Relaxed crystal structures

TaNb4Si2B (Fmmm), relaxed in PBE:
{"group": "Fmmm", "cell": {"a": 9.081, "b": 9.164, "c": 11.744}, "sites": [["Ta", "8e", 0.25, 0.25, 0], ["Nb", "16m", 0, 0.1593, 0.143], ["Nb", "16n", 0.3242, 0, 0.1437], ["Si", "8f", 0.25, 0.25, 0.25], ["Si", "8h", 0, 0.3719, 0], ["B", "8g", 0.1148, 0, 0]]}

TaNb4Si2B (Ima2), no spin, relaxed in PBE:
{"group": "Ima2", "cell": {"a": 11.81, "b": 6.429, "c": 6.418}, "sites": [["Ta", "4b", 0.25, 0.9909, 0.008], ["Nb", "8c", 0.3921, 0.6762, 0.1718], ["Nb", "8c", 0.3964, 0.3408, 0.8347], ["Si", "4a", 0, 0, -0.003], ["Si", "4b", 0.25, 0.3796, 0.1247], ["B", "4b", 0.25, 0.6255, 0.8792]]}

Ta3Nb7Si4B2 (Cm), relaxed in PBE:
{"group": "Im", "cell": {"a": 6.41, "b": 11.805, "c": 6.429, "beta": 90.09}, "sites": [["Ta", "2a", 0.008, 0, 0.991], ["Nb", "2a", 0.5094, 0, 0.5076], ["Ta", "4b", 0.1723, 0.1424, 0.6754], ["Nb", "4b", 0.6723, 0.142, 0.8223], ["Nb", "4b", 0.8357, 0.1462, 0.3398], ["Nb", "4b", 0.3356, 0.147, 0.1575], ["Si", "4b", 0.9974, 0.2499, -0.0012], ["Si", "2a", 0.1265, 0, 0.3777], ["Si", "2a", 0.6246, 0, 0.1188], ["B", "2a", 0.8835, 0, 0.6257], ["B", "2a", 0.3772, 0, 0.8728]]}

Zr3Ta3Si2B2 (Pm), relaxed in PBE:
{"group": "Pm", "cell": {"a": 6.627, "b": 3.542, "c": 6.61, "beta": 90.14}, "sites": [["Ta", "1a", 0.008, 0, 0.733], ["Ta", "1a", 0.5014, 0, 0.2565], ["Ta", "1b", 0.1862, 0.5, 0.4367], ["Zr", "1b", 0.6851, 0.5, 0.5546], ["Zr", "1b", 0.8242, 0.5, 0.0813], ["Zr", "1b", 0.3209, 0.5, 0.9112], ["Si", "1a", 0.12, 0, 0.1404], ["Si", "1a", 0.6173, 0, 0.856], ["B", "1a", 0.8952, 0, 0.3714], ["B", "1a", 0.3796, 0, 0.6174]]}
